Relaxed surfaces of Cu10Sb3 (P63/m)

Miller indices refer to the conventional cell with roughly a = 10.1 Å, c = 4.3 Å. A slab's termination, or an adsorbate's site, needn't be the most stable one. Unless it was free, the lattice is the bulk crystal's, which may come from another functional.

A (11-20) slab (80 Cu and 24 Sb atoms), relaxed in RPBE with the first 54 atoms held:
104
Lattice="8.7179 0 0 0 17.7537 0 0 0 24.4652" pbc="T T F"
Sb 3.269 0.815 5.818
Sb 7.628 0.815 5.818
Cu 1.09 2.264 6.569
Cu 5.449 2.264 6.569
Cu 3.269 8.353 6.635
Cu 7.628 8.353 6.635
Sb 3.269 5.558 6.882
Sb 7.628 5.558 6.882
Cu 1.09 9.632 6.877
Cu 5.449 9.632 6.877
Cu 3.269 16.075 6.998
Cu 7.628 16.075 6.998
Cu 1.09 17.52 7.16
Cu 5.449 17.52 7.16
Cu 1.09 7.174 7.451
Cu 5.449 7.174 7.451
Cu 3.269 13.469 7.534
Cu 7.628 13.469 7.534
Cu 3.269 2.946 7.756
Cu 7.628 2.946 7.756
Cu 1.09 14.845 7.801
Cu 5.449 14.845 7.801
Cu 3.269 10.409 8.133
Cu 7.628 10.409 8.133
Cu 1.09 4.439 8.191
Cu 5.449 4.439 8.191
Sb 1.09 12.111 8.329
Sb 5.449 12.111 8.329
Cu 3.269 0.392 8.558
Cu 7.628 0.392 8.558
Cu 1.09 1.921 9.005
Cu 5.449 1.921 9.005
Cu 3.269 7.715 9.002
Cu 7.628 7.715 9.002
Cu 1.09 9.315 9.286
Cu 5.449 9.315 9.286
Cu 3.269 15.126 9.311
Cu 7.628 15.126 9.311
Sb 1.09 16.811 9.799
Sb 5.449 16.811 9.799
Cu 3.269 4.958 9.864
Cu 7.628 4.958 9.864
Sb 1.09 6.602 10.246
Sb 5.449 6.602 10.246
Cu 3.269 12.585 10.229
Cu 7.628 12.585 10.229
Sb 3.269 2.275 10.568
Sb 7.628 2.275 10.568
Cu 1.09 14.045 10.585
Cu 5.449 14.045 10.585
Cu 1.09 3.919 10.95
Cu 5.449 3.919 10.95
Sb 3.269 9.819 11.015
Sb 7.628 9.819 11.015
Cu 1.09 11.466 11.319
Cu 5.448 11.466 11.319
Cu 3.269 17.41 11.714
Cu 7.628 17.401 11.698
Cu 1.088 1.061 11.875
Cu 5.45 1.061 11.875
Cu 3.269 7.22 11.91
Cu 7.628 7.221 11.911
Sb 3.269 14.678 12.047
Sb 7.628 14.672 12.048
Cu 3.269 4.652 12.408
Cu 7.628 4.656 12.41
Cu 1.091 8.723 12.481
Cu 5.448 8.723 12.481
Cu 1.089 16.204 12.772
Cu 5.449 16.204 12.772
Cu 1.09 6.129 12.861
Cu 5.448 6.129 12.861
Cu 3.269 11.9 12.909
Cu 7.628 11.899 12.911
Cu 1.091 13.413 13.089
Cu 5.447 13.413 13.089
Cu 3.269 1.474 13.517
Cu 7.628 1.466 13.506
Sb 1.088 3.103 13.905
Sb 5.451 3.103 13.905
Cu 3.269 9.266 13.892
Cu 7.628 9.264 13.89
Cu 1.09 10.885 13.964
Cu 5.448 10.885 13.964
Cu 1.09 0.38 14.329
Cu 5.449 0.38 14.329
Cu 3.269 16.693 14.267
Cu 7.628 16.69 14.261
Cu 3.269 6.619 14.363
Cu 7.628 6.619 14.362
Cu 3.269 14.072 14.778
Cu 7.628 14.071 14.778
Cu 3.269 4.143 14.913
Cu 7.628 4.147 14.917
Cu 1.091 5.424 15.236
Cu 5.447 5.424 15.236
Sb 1.09 8.092 15.171
Sb 5.449 8.092 15.171
Cu 1.09 12.971 15.513
Cu 5.449 12.971 15.513
Sb 3.269 11.455 15.649
Sb 7.628 11.453 15.649
Sb 1.089 15.694 15.589
Sb 5.449 15.694 15.589

A (11-20) slab with C added as an adsorbate (1 C, 80 Cu and 24 Sb atoms), relaxed in RPBE with the first 70 atoms held:
105
Lattice="8.7179 0 0 0 17.7537 0 0 0 24.4652" pbc="T T F"
Sb 3.269 11.291 6.263
Sb 7.628 11.291 6.263
Cu 1.09 12.809 6.365
Cu 5.449 12.809 6.365
Sb 1.09 15.58 6.411
Sb 5.449 15.58 6.411
Cu 1.09 5.323 6.598
Cu 5.449 5.323 6.598
Cu 3.269 4.05 6.928
Cu 7.628 4.05 6.928
Sb 1.09 7.997 6.908
Sb 5.449 7.997 6.908
Cu 3.269 13.959 7.052
Cu 7.628 13.959 7.052
Cu 1.09 0.297 7.62
Cu 5.449 0.297 7.62
Cu 3.269 6.492 7.554
Cu 7.628 6.492 7.554
Cu 3.269 16.602 7.794
Cu 7.628 16.602 7.794
Sb 1.09 2.996 7.953
Sb 5.449 2.996 7.953
Cu 1.09 10.737 7.963
Cu 5.449 10.737 7.963
Cu 3.269 9.147 8.183
Cu 7.628 9.147 8.183
Cu 3.269 1.359 8.531
Cu 7.628 1.359 8.531
Cu 1.09 13.395 8.745
Cu 5.449 13.395 8.745
Cu 1.09 5.918 8.996
Cu 5.449 5.918 8.996
Cu 3.269 11.836 8.996
Cu 7.628 11.836 8.996
Cu 1.09 16.286 9.337
Cu 5.449 16.286 9.337
Cu 3.269 4.482 9.442
Cu 7.628 4.482 9.442
Cu 1.09 8.666 9.717
Cu 5.449 8.666 9.717
Sb 3.269 14.537 9.765
Sb 7.628 14.537 9.765
Cu 3.269 7.023 10.015
Cu 7.628 7.023 10.015
Cu 1.09 1.03 10.096
Cu 5.449 1.03 10.096
Cu 3.269 17.316 10.437
Cu 7.628 17.316 10.437
Cu 1.09 11.505 10.462
Cu 5.449 11.505 10.462
Cu 1.09 3.919 11.015
Cu 5.449 3.919 11.015
Sb 3.269 9.819 10.95
Sb 7.628 9.819 10.95
Sb 3.269 2.275 11.397
Sb 7.628 2.275 11.397
Cu 1.09 14.045 11.38
Cu 5.449 14.045 11.38
Sb 1.09 6.602 11.719
Sb 5.449 6.602 11.719
Cu 3.269 12.585 11.737
Cu 7.628 12.585 11.737
Cu 3.269 4.958 12.101
Cu 7.628 4.958 12.101
Sb 1.09 16.811 12.166
Sb 5.449 16.811 12.166
Cu 1.09 9.315 12.679
Cu 5.449 9.315 12.679
Cu 3.269 15.126 12.654
Cu 7.628 15.126 12.654
Cu 5.455 1.929 12.955
Cu 1.093 1.952 12.961
Cu 7.651 7.695 12.968
Cu 3.291 7.684 13.053
Cu 3.264 0.378 13.403
Cu 7.629 0.41 13.415
Sb 5.398 12.115 13.637
Sb 1.017 12.186 13.65
Cu 5.477 4.433 13.771
Cu 1.136 4.483 13.809
Cu 7.544 10.428 13.782
Cu 3.282 2.913 14.19
Cu 7.645 2.959 14.2
Cu 3.25 10.519 14.182
Cu 1.063 14.883 14.201
Cu 5.415 14.87 14.179
C 2.23 8.843 14.403
Cu 3.232 13.465 14.441
Cu 5.539 7.077 14.467
Cu 7.558 13.506 14.464
Cu 1.133 7.192 14.655
Cu 1.079 17.531 14.817
Cu 5.435 17.521 14.813
Cu 3.247 16.079 14.974
Cu 7.605 16.098 14.971
Sb 7.708 5.535 15.147
Cu 5.512 9.625 15.12
Sb 3.347 5.435 15.201
Cu 0.792 9.823 15.188
Cu 1.097 2.272 15.395
Cu 5.454 2.269 15.389
Cu 7.573 8.313 15.35
Cu 3.564 8.142 15.574
Sb 3.268 0.816 16.155
Sb 7.622 0.83 16.157

A (11-20) slab with C added as an adsorbate (1 C, 80 Cu and 24 Sb atoms), relaxed in RPBE with the first 70 atoms held:
105
Lattice="8.7179 0 0 0 17.7537 0 0 0 24.4652" pbc="T T F"
Sb 3.269 11.291 6.263
Sb 7.628 11.291 6.263
Cu 1.09 12.809 6.365
Cu 5.449 12.809 6.365
Sb 1.09 15.58 6.411
Sb 5.449 15.58 6.411
Cu 1.09 5.323 6.598
Cu 5.449 5.323 6.598
Cu 3.269 4.05 6.928
Cu 7.628 4.05 6.928
Sb 1.09 7.997 6.908
Sb 5.449 7.997 6.908
Cu 3.269 13.959 7.052
Cu 7.628 13.959 7.052
Cu 1.09 0.297 7.62
Cu 5.449 0.297 7.62
Cu 3.269 6.492 7.554
Cu 7.628 6.492 7.554
Cu 3.269 16.602 7.794
Cu 7.628 16.602 7.794
Sb 1.09 2.996 7.953
Sb 5.449 2.996 7.953
Cu 1.09 10.737 7.963
Cu 5.449 10.737 7.963
Cu 3.269 9.147 8.183
Cu 7.628 9.147 8.183
Cu 3.269 1.359 8.531
Cu 7.628 1.359 8.531
Cu 1.09 13.395 8.745
Cu 5.449 13.395 8.745
Cu 1.09 5.918 8.996
Cu 5.449 5.918 8.996
Cu 3.269 11.836 8.996
Cu 7.628 11.836 8.996
Cu 1.09 16.286 9.337
Cu 5.449 16.286 9.337
Cu 3.269 4.482 9.442
Cu 7.628 4.482 9.442
Cu 1.09 8.666 9.717
Cu 5.449 8.666 9.717
Sb 3.269 14.537 9.765
Sb 7.628 14.537 9.765
Cu 3.269 7.023 10.015
Cu 7.628 7.023 10.015
Cu 1.09 1.03 10.096
Cu 5.449 1.03 10.096
Cu 3.269 17.316 10.437
Cu 7.628 17.316 10.437
Cu 1.09 11.505 10.462
Cu 5.449 11.505 10.462
Cu 1.09 3.919 11.015
Cu 5.449 3.919 11.015
Sb 3.269 9.819 10.95
Sb 7.628 9.819 10.95
Sb 3.269 2.275 11.397
Sb 7.628 2.275 11.397
Cu 1.09 14.045 11.38
Cu 5.449 14.045 11.38
Sb 1.09 6.602 11.719
Sb 5.449 6.602 11.719
Cu 3.269 12.585 11.737
Cu 7.628 12.585 11.737
Cu 3.269 4.958 12.101
Cu 7.628 4.958 12.101
Sb 1.09 16.811 12.166
Sb 5.449 16.811 12.166
Cu 1.09 9.315 12.679
Cu 5.449 9.315 12.679
Cu 3.269 15.126 12.654
Cu 7.628 15.126 12.654
Cu 1.097 1.974 12.982
Cu 5.441 1.974 12.982
Cu 7.628 7.649 12.995
Cu 3.269 7.731 12.959
Cu 7.628 0.433 13.406
Cu 3.269 0.52 13.514
Sb 0.946 12.086 13.614
Sb 5.592 12.086 13.614
Cu 1.076 4.509 13.748
Cu 5.463 4.509 13.748
Cu 7.628 10.265 13.813
Cu 3.269 10.435 13.813
Cu 7.628 3.01 14.162
Cu 3.269 3.08 14.188
Cu 3.269 12.999 14.355
Cu 1.089 7.192 14.529
Cu 5.449 7.192 14.529
Cu 1.279 14.913 14.475
Cu 5.26 14.913 14.475
Cu 7.628 13.65 14.554
C 3.269 14.885 14.648
Cu 1.057 17.65 14.819
Cu 5.481 17.65 14.819
Cu 7.628 16.148 14.972
Sb 3.269 5.638 15.093
Sb 7.628 5.579 15.141
Cu 1.089 9.641 15.097
Cu 5.449 9.641 15.097
Cu 3.269 8.391 15.327
Cu 1.055 2.411 15.409
Cu 5.484 2.411 15.409
Cu 7.628 8.319 15.381
Cu 3.269 16.558 15.445
Sb 7.628 0.934 16.159
Sb 3.269 1.244 16.278

A (11-20) slab with O added as an adsorbate (80 Cu, 1 O and 24 Sb atoms), relaxed in RPBE with the first 70 atoms held:
105
Lattice="8.7179 0 0 0 17.7537 0 0 0 24.4652" pbc="T T F"
Sb 3.269 11.291 6.263
Sb 7.628 11.291 6.263
Cu 1.09 12.809 6.365
Cu 5.449 12.809 6.365
Sb 1.09 15.58 6.411
Sb 5.449 15.58 6.411
Cu 1.09 5.323 6.598
Cu 5.449 5.323 6.598
Cu 3.269 4.05 6.928
Cu 7.628 4.05 6.928
Sb 1.09 7.997 6.908
Sb 5.449 7.997 6.908
Cu 3.269 13.959 7.052
Cu 7.628 13.959 7.052
Cu 1.09 0.297 7.62
Cu 5.449 0.297 7.62
Cu 3.269 6.492 7.554
Cu 7.628 6.492 7.554
Cu 3.269 16.602 7.794
Cu 7.628 16.602 7.794
Sb 1.09 2.996 7.953
Sb 5.449 2.996 7.953
Cu 1.09 10.737 7.963
Cu 5.449 10.737 7.963
Cu 3.269 9.147 8.183
Cu 7.628 9.147 8.183
Cu 3.269 1.359 8.531
Cu 7.628 1.359 8.531
Cu 1.09 13.395 8.745
Cu 5.449 13.395 8.745
Cu 1.09 5.918 8.996
Cu 5.449 5.918 8.996
Cu 3.269 11.836 8.996
Cu 7.628 11.836 8.996
Cu 1.09 16.286 9.337
Cu 5.449 16.286 9.337
Cu 3.269 4.482 9.442
Cu 7.628 4.482 9.442
Cu 1.09 8.666 9.717
Cu 5.449 8.666 9.717
Sb 3.269 14.537 9.765
Sb 7.628 14.537 9.765
Cu 3.269 7.023 10.015
Cu 7.628 7.023 10.015
Cu 1.09 1.03 10.096
Cu 5.449 1.03 10.096
Cu 3.269 17.316 10.437
Cu 7.628 17.316 10.437
Cu 1.09 11.505 10.462
Cu 5.449 11.505 10.462
Cu 1.09 3.919 11.015
Cu 5.449 3.919 11.015
Sb 3.269 9.819 10.95
Sb 7.628 9.819 10.95
Sb 3.269 2.275 11.397
Sb 7.628 2.275 11.397
Cu 1.09 14.045 11.38
Cu 5.449 14.045 11.38
Sb 1.09 6.602 11.719
Sb 5.449 6.602 11.719
Cu 3.269 12.585 11.737
Cu 7.628 12.585 11.737
Cu 3.269 4.958 12.101
Cu 7.628 4.958 12.101
Sb 1.09 16.811 12.166
Sb 5.449 16.811 12.166
Cu 1.09 9.315 12.679
Cu 5.449 9.315 12.679
Cu 3.269 15.126 12.654
Cu 7.628 15.126 12.654
Cu 3.269 7.698 12.948
Cu 7.628 7.708 12.933
Cu 1.087 1.907 12.954
Cu 5.451 1.907 12.954
Cu 3.269 0.347 13.397
Cu 7.628 0.392 13.421
Cu 3.269 10.515 13.645
Sb 1.034 12.131 13.566
Sb 5.504 12.131 13.566
Cu 1.089 4.417 13.783
Cu 5.45 4.417 13.783
Cu 7.628 10.359 13.904
Cu 3.269 2.868 14.178
Cu 7.628 2.934 14.198
Cu 1.094 14.853 14.179
Cu 5.445 14.853 14.179
Cu 1.041 7.097 14.443
Cu 5.497 7.097 14.443
Cu 3.269 13.449 14.392
Cu 7.628 13.506 14.469
Cu 1.092 17.497 14.821
Cu 5.447 17.497 14.821
Cu 3.269 16.053 14.98
Cu 7.628 16.074 14.981
Sb 3.269 5.404 15.147
Sb 7.628 5.513 15.127
Cu 1.249 9.574 15.139
Cu 5.29 9.574 15.139
Cu 7.628 8.343 15.283
Cu 1.082 2.24 15.389
Cu 5.457 2.24 15.389
Cu 3.269 7.943 15.428
O 3.269 9.833 15.596
Sb 3.269 0.794 16.154
Sb 7.628 0.797 16.164

A (11-20) slab with O added as an adsorbate (80 Cu, 1 O and 24 Sb atoms), relaxed in RPBE with the first 70 atoms held:
105
Lattice="8.7179 0 0 0 17.7537 0 0 0 24.4652" pbc="T T F"
Sb 3.269 0.819 5.823
Sb 7.628 0.819 5.823
Cu 1.09 2.269 6.572
Cu 5.449 2.269 6.572
Cu 3.269 8.365 6.568
Cu 7.628 8.365 6.568
Sb 3.269 5.572 6.915
Sb 7.628 5.572 6.915
Cu 1.09 9.634 6.868
Cu 5.449 9.634 6.868
Cu 3.269 16.074 6.999
Cu 7.628 16.074 6.999
Cu 1.09 17.521 7.161
Cu 5.449 17.521 7.161
Cu 1.09 7.189 7.458
Cu 5.449 7.189 7.458
Cu 3.269 13.465 7.535
Cu 7.628 13.465 7.535
Cu 3.269 2.948 7.758
Cu 7.628 2.948 7.758
Cu 1.09 14.844 7.802
Cu 5.449 14.844 7.802
Cu 3.269 10.432 8.085
Cu 7.628 10.432 8.085
Cu 1.09 4.441 8.202
Cu 5.449 4.441 8.202
Sb 1.09 12.11 8.326
Sb 5.449 12.11 8.326
Cu 3.269 0.389 8.562
Cu 7.628 0.389 8.562
Cu 3.269 7.847 8.945
Cu 7.628 7.847 8.945
Cu 1.09 1.92 9.005
Cu 5.449 1.92 9.005
Cu 1.09 9.315 9.286
Cu 5.449 9.315 9.286
Cu 3.269 15.126 9.311
Cu 7.628 15.126 9.311
Sb 1.09 16.811 9.799
Sb 5.449 16.811 9.799
Cu 3.269 4.958 9.864
Cu 7.628 4.958 9.864
Sb 1.09 6.602 10.246
Sb 5.449 6.602 10.246
Cu 3.269 12.585 10.229
Cu 7.628 12.585 10.229
Sb 3.269 2.275 10.568
Sb 7.628 2.275 10.568
Cu 1.09 14.045 10.585
Cu 5.449 14.045 10.585
Cu 1.09 3.919 10.95
Cu 5.449 3.919 10.95
Sb 3.269 9.819 11.015
Sb 7.628 9.819 11.015
Cu 1.09 11.505 11.503
Cu 5.449 11.505 11.503
Cu 3.269 17.316 11.528
Cu 7.628 17.316 11.528
Cu 1.09 1.03 11.869
Cu 5.449 1.03 11.869
Cu 3.269 7.023 11.95
Cu 7.628 7.023 11.95
Cu 1.09 8.666 12.248
Cu 5.449 8.666 12.248
Sb 3.269 14.537 12.2
Sb 7.628 14.537 12.2
Cu 3.269 4.482 12.523
Cu 7.628 4.482 12.523
Cu 1.09 16.286 12.628
Cu 5.449 16.286 12.628
Cu 1.073 5.984 12.944
Cu 5.464 5.985 12.948
Cu 3.27 11.827 13.017
Cu 7.628 11.837 13.02
Cu 1.092 13.395 13.222
Cu 5.447 13.395 13.223
Cu 7.628 1.303 13.427
Cu 3.27 1.424 13.478
Cu 3.268 9.141 13.797
Cu 7.629 9.165 13.766
Sb 0.983 3.022 13.876
Sb 5.557 3.028 13.877
Cu 1.084 10.731 14.018
Cu 5.454 10.732 14.018
Cu 3.269 16.621 14.161
Cu 7.629 16.571 14.185
Cu 1.092 0.297 14.335
Cu 5.447 0.299 14.334
Cu 3.268 6.514 14.343
Cu 7.627 6.513 14.427
Cu 7.629 13.95 14.916
Cu 3.27 13.959 14.911
Cu 3.265 3.611 14.977
Sb 1.053 8.031 15.021
Sb 5.485 8.031 15.017
Cu 7.634 4.173 15.086
Cu 1.263 5.297 15.448
Cu 5.285 5.296 15.454
Sb 1.1 15.589 15.55
Sb 5.439 15.588 15.549
Cu 1.093 12.811 15.599
Cu 5.446 12.81 15.601
Sb 3.269 11.288 15.718
Sb 7.63 11.295 15.737
O 3.277 5.27 15.987

A (10-10) slab with Sb3 beyond the crystal's formula (30 Cu and 12 Sb atoms), relaxed in r2SCAN:
42
Lattice="4.2474 0 0 0 10.0205 0 0 0 28.0104" pbc="T T F"
Sb 1.062 1.42 7.453
Sb 3.186 7.42 7.535
Cu 1.062 8.871 7.747
Sb 1.062 4.446 8.141
Cu 3.186 0.019 8.419
Cu 3.186 2.764 8.644
Cu 1.062 6.958 9.276
Cu 3.186 5.472 9.522
Cu 1.062 9.729 10.013
Cu 1.062 2.487 10.053
Cu 3.186 8.076 10.202
Cu 1.062 4.948 10.892
Sb 3.186 0.931 10.976
Cu 3.186 3.568 11.162
Sb 1.062 7.608 11.859
Cu 3.186 5.898 12.091
Cu 1.062 0.364 12.658
Cu 3.186 8.99 12.939
Sb 1.062 3.216 12.961
Cu 3.186 1.503 13.619
Cu 1.062 5.726 13.815
Cu 3.186 4.294 14.195
Cu 1.062 8.517 14.391
Sb 3.186 6.805 15.049
Cu 1.062 1.031 15.071
Cu 3.186 9.657 15.353
Cu 1.062 4.122 15.919
Sb 3.186 2.412 16.151
Cu 1.062 6.453 16.849
Sb 1.062 9.089 17.034
Cu 3.186 5.073 17.119
Cu 1.062 1.944 17.808
Cu 3.186 0.291 17.997
Cu 3.186 7.533 17.958
Cu 1.062 4.548 18.488
Cu 3.186 3.063 18.735
Cu 1.062 7.256 19.367
Cu 1.062 10.001 19.592
Sb 3.186 5.575 19.869
Cu 3.186 1.15 20.263
Sb 1.062 2.601 20.475
Sb 3.186 8.601 20.557

A (10-10) slab with Cu8Sb6 beyond the crystal's formula (28 Cu and 12 Sb atoms), relaxed in r2SCAN:
40
Lattice="4.2474 0 0 0 10.0205 0 0 0 27.1836" pbc="T T F"
Sb 3.186 0.444 6.693
Sb 3.186 7.436 7.186
Cu 1.062 8.995 7.588
Cu 1.062 1.431 7.86
Sb 1.062 4.103 8.027
Cu 3.186 2.599 8.664
Cu 1.062 6.764 8.765
Cu 3.186 5.272 9.266
Cu 3.186 7.82 9.823
Cu 1.062 2.289 10.194
Sb 3.186 0.574 10.388
Cu 1.062 4.894 10.656
Cu 3.186 3.462 11.095
Sb 1.062 7.582 11.362
Cu 3.186 5.9 11.783
Cu 1.062 0.414 12.154
Cu 3.186 8.959 12.513
Sb 1.062 3.079 12.757
Cu 3.186 1.354 13.227
Cu 1.062 5.697 13.315
Cu 3.186 4.323 13.869
Cu 1.062 8.666 13.957
Sb 3.186 6.941 14.427
Cu 1.062 1.062 14.67
Cu 3.186 9.607 15.029
Cu 1.062 4.12 15.401
Sb 3.186 2.438 15.822
Cu 1.062 6.559 16.089
Cu 3.186 5.126 16.528
Sb 1.062 9.447 16.796
Cu 3.186 7.732 16.99
Cu 1.062 2.2 17.361
Cu 1.062 4.749 17.917
Cu 3.186 3.256 18.419
Cu 1.062 7.421 18.52
Sb 3.186 5.918 19.157
Cu 3.186 8.59 19.324
Cu 3.186 1.025 19.596
Sb 1.062 2.585 19.998
Sb 1.062 9.576 20.49

A (10-10) slab with Cu8Sb6 beyond the crystal's formula (28 Cu and 12 Sb atoms), relaxed in r2SCAN:
40
Lattice="4.2474 0 0 0 10.0205 0 0 0 27.1836" pbc="T T F"
Sb 1.062 1.307 7.056
Sb 3.186 7.482 7.275
Sb 1.062 4.294 7.805
Cu 3.186 0.088 8.01
Cu 1.062 8.901 7.989
Cu 3.186 2.657 8.41
Cu 1.062 6.712 8.899
Cu 3.186 5.292 9.184
Cu 1.062 2.313 9.786
Cu 3.186 8.024 9.842
Sb 3.186 0.763 10.537
Cu 1.062 4.822 10.572
Cu 3.186 3.435 10.912
Sb 1.062 7.579 11.41
Cu 3.186 5.826 11.732
Cu 1.062 0.426 12.22
Cu 3.186 8.985 12.482
Sb 1.062 3.151 12.654
Cu 3.186 1.454 13.251
Cu 1.062 5.717 13.311
Cu 3.186 4.304 13.873
Cu 1.062 8.566 13.932
Sb 3.186 6.87 14.529
Cu 1.062 1.035 14.702
Cu 3.186 9.595 14.963
Cu 1.062 4.194 15.451
Sb 3.186 2.441 15.773
Cu 1.062 6.586 16.272
Cu 3.186 5.198 16.612
Sb 1.062 9.258 16.646
Cu 1.062 1.996 17.342
Cu 3.186 7.708 17.397
Cu 1.062 4.728 17.999
Cu 3.186 3.308 18.284
Cu 1.062 7.364 18.774
Cu 3.186 1.119 19.195
Cu 1.062 9.933 19.174
Sb 3.186 5.727 19.378
Sb 1.062 2.539 19.909
Sb 3.186 8.713 20.127

A (10-10) slab with Cu6Sb6 beyond the crystal's formula (26 Cu and 12 Sb atoms), relaxed in r2SCAN:
38
Lattice="4.2474 0 0 0 10.0205 0 0 0 29.2693" pbc="T T F"
Sb 3.186 0.307 7.347
Sb 1.062 8.253 7.874
Cu 1.062 0.463 9.183
Sb 1.062 3.145 9.314
Cu 3.186 9.012 9.573
Cu 3.186 1.529 9.989
Cu 3.186 4.111 10.557
Cu 1.062 8.43 10.822
Sb 3.186 6.72 10.953
Cu 1.062 1.112 11.524
Cu 3.186 9.639 11.944
Cu 1.062 3.993 11.962
Sb 3.186 2.374 12.615
Cu 1.062 6.481 12.639
Cu 3.186 5.045 13.078
Sb 1.062 9.218 13.571
Cu 3.186 7.602 13.719
Cu 1.062 1.883 14.14
Cu 1.062 4.618 14.418
Cu 3.186 0.392 14.852
Cu 3.186 3.127 15.13
Cu 1.062 7.428 15.551
Sb 3.186 5.813 15.698
Cu 1.062 9.986 16.191
Cu 3.186 8.55 16.631
Sb 1.062 2.636 16.654
Cu 3.186 1.017 17.308
Cu 1.062 5.392 17.325
Cu 3.186 3.898 17.746
Sb 1.062 8.311 18.316
Cu 3.186 6.601 18.447
Cu 1.062 0.899 18.712
Cu 1.062 3.481 19.28
Cu 1.062 6.019 19.696
Sb 3.186 1.866 19.956
Cu 3.186 4.547 20.086
Sb 3.186 6.778 21.395
Sb 1.062 4.703 21.923

A (10-10) slab with Cu4Sb9 beyond the crystal's formula (54 Cu and 24 Sb atoms), relaxed in r2SCAN:
78
Lattice="8.4948 0 0 0 10.0205 0 0 0 29.2693" pbc="T T F"
Sb 3.174 0.435 7.316
Sb 7.453 0.437 7.33
Sb 5.314 8.397 7.835
Sb 1.062 8.33 7.875
Cu 5.312 0.643 9.095
Cu 1.064 0.524 9.215
Sb 1.056 3.267 9.166
Sb 5.314 3.313 9.291
Cu 3.186 9.129 9.527
Cu 7.436 9.147 9.556
Cu 3.179 1.681 9.914
Cu 7.442 1.679 9.947
Cu 1.061 5.666 10.406
Cu 3.141 4.228 10.531
Cu 7.478 4.23 10.549
Cu 1.067 8.414 10.737
Cu 5.307 8.638 10.743
Sb 3.301 6.843 11
Sb 7.324 6.862 11.006
Cu 5.316 1.175 11.467
Cu 1.057 1.312 11.496
Cu 5.309 4.186 11.896
Cu 3.14 9.78 11.867
Cu 7.477 9.773 11.916
Cu 1.062 3.949 12.18
Sb 3.243 2.451 12.579
Sb 7.375 2.459 12.614
Cu 1.06 6.558 12.776
Cu 5.314 6.558 12.828
Cu 3.19 5.106 13.115
Cu 7.434 5.124 13.111
Sb 5.281 9.247 13.492
Sb 1.09 9.277 13.498
Cu 3.176 7.643 13.825
Cu 7.441 7.68 13.856
Cu 1.071 1.983 14.086
Cu 5.3 1.875 14.156
Cu 5.323 4.579 14.447
Cu 1.057 4.713 14.566
Cu 7.438 0.297 14.704
Cu 3.172 0.432 14.822
Cu 3.194 3.136 15.114
Cu 7.424 3.028 15.183
Cu 1.053 7.351 15.413
Cu 5.319 7.387 15.445
Sb 3.214 5.784 15.777
Sb 7.405 5.754 15.772
Cu 1.061 9.906 16.158
Cu 5.305 9.925 16.155
Cu 3.181 8.473 16.441
Cu 7.435 8.473 16.493
Sb 1.119 2.552 16.656
Sb 5.252 2.56 16.691
Cu 7.433 1.061 17.09
Cu 3.186 0.824 17.373
Cu 1.018 5.258 17.353
Cu 5.354 5.25 17.402
Cu 7.438 3.698 17.774
Cu 3.179 3.835 17.803
Sb 1.17 8.169 18.263
Sb 5.194 8.188 18.269
Cu 3.188 6.393 18.526
Cu 7.427 6.617 18.532
Cu 1.017 0.78 18.72
Cu 5.354 0.783 18.739
Cu 7.434 9.365 18.863
Cu 1.053 3.331 19.323
Cu 5.316 3.329 19.356
Cu 1.058 5.884 19.714
Cu 5.309 5.902 19.743
Sb 3.18 1.698 19.978
Sb 7.439 1.743 20.103
Cu 7.431 4.486 20.055
Cu 3.183 4.367 20.174
Sb 3.181 6.634 21.435
Sb 7.433 6.701 21.394
Sb 1.042 4.574 21.939
Sb 5.321 4.575 21.953

A (10-10) slab with Sb3 beyond the crystal's formula (30 Cu and 12 Sb atoms), relaxed in r2SCAN:
42
Lattice="4.2474 0 0 0 10.0205 0 0 0 28.0104" pbc="T T F"
Sb 1.062 9.59 6.604
Sb 3.186 7.303 7.449
Sb 1.062 3.883 8.272
Cu 3.186 9.88 8.281
Cu 1.062 1.252 8.505
Cu 1.062 6.325 9.115
Cu 1.062 8.729 9.075
Cu 3.186 2.604 9.18
Cu 3.186 5.057 9.708
Cu 3.186 7.639 10.026
Cu 1.062 2.378 10.676
Sb 3.186 0.601 10.79
Cu 1.062 4.87 11.171
Sb 1.062 7.624 11.632
Cu 3.186 3.481 11.675
Cu 3.186 5.989 12.123
Cu 1.062 0.395 12.556
Cu 3.186 8.981 12.907
Sb 1.062 3.047 13.248
Cu 3.186 1.366 13.679
Cu 1.062 5.68 13.762
Cu 3.186 4.341 14.248
Cu 1.062 8.655 14.332
Sb 3.186 6.973 14.762
Cu 1.062 1.039 15.103
Cu 3.186 9.625 15.454
Cu 1.062 4.032 15.887
Cu 1.062 6.54 16.335
Sb 3.186 2.396 16.379
Cu 3.186 5.151 16.84
Sb 1.062 9.42 17.22
Cu 3.186 7.643 17.335
Cu 1.062 2.381 17.984
Cu 1.062 4.964 18.302
Cu 1.062 7.416 18.831
Cu 3.186 1.292 18.936
Cu 3.186 3.695 18.896
Cu 3.186 8.768 19.505
Cu 1.062 0.141 19.729
Sb 3.186 6.138 19.738
Sb 1.062 2.717 20.562
Sb 3.186 0.43 21.406

A (10-10) slab with Cu2Sb3 beyond the crystal's formula (32 Cu and 12 Sb atoms), relaxed in r2SCAN:
44
Lattice="4.2474 0 0 0 10.0205 0 0 0 29.7773" pbc="T T F"
Sb 3.186 0.766 7.262
Sb 3.186 7.425 8.256
Cu 1.062 9.029 8.37
Cu 1.062 1.406 8.795
Sb 1.062 4.173 8.919
Cu 3.186 2.596 9.486
Cu 3.186 9.83 9.566
Cu 1.062 6.967 9.905
Cu 3.186 5.365 10.205
Cu 1.062 9.522 10.902
Cu 1.062 2.493 11.065
Cu 3.186 7.812 11.053
Cu 1.062 4.996 11.61
Sb 3.186 0.902 11.847
Cu 3.186 3.571 11.947
Sb 1.062 7.542 12.726
Cu 3.186 5.872 12.832
Cu 1.062 0.368 13.528
Sb 1.062 3.235 13.783
Cu 3.186 9.003 13.852
Cu 3.186 1.506 14.526
Cu 1.062 5.72 14.753
Cu 3.186 4.3 15.025
Cu 1.062 8.514 15.252
Cu 1.062 1.018 15.926
Sb 3.186 6.786 15.994
Cu 3.186 9.652 16.249
Cu 1.062 4.149 16.945
Sb 3.186 2.478 17.052
Cu 1.062 6.45 17.83
Sb 1.062 9.119 17.93
Cu 3.186 5.025 18.167
Cu 1.062 2.209 18.725
Cu 3.186 7.527 18.712
Cu 3.186 0.498 18.875
Cu 1.062 4.656 19.572
Cu 3.186 3.054 19.873
Cu 1.062 0.19 20.212
Cu 1.062 7.425 20.292
Sb 3.186 5.847 20.858
Cu 3.186 8.614 20.983
Cu 3.186 0.992 21.407
Sb 1.062 2.595 21.521
Sb 1.062 9.255 22.515
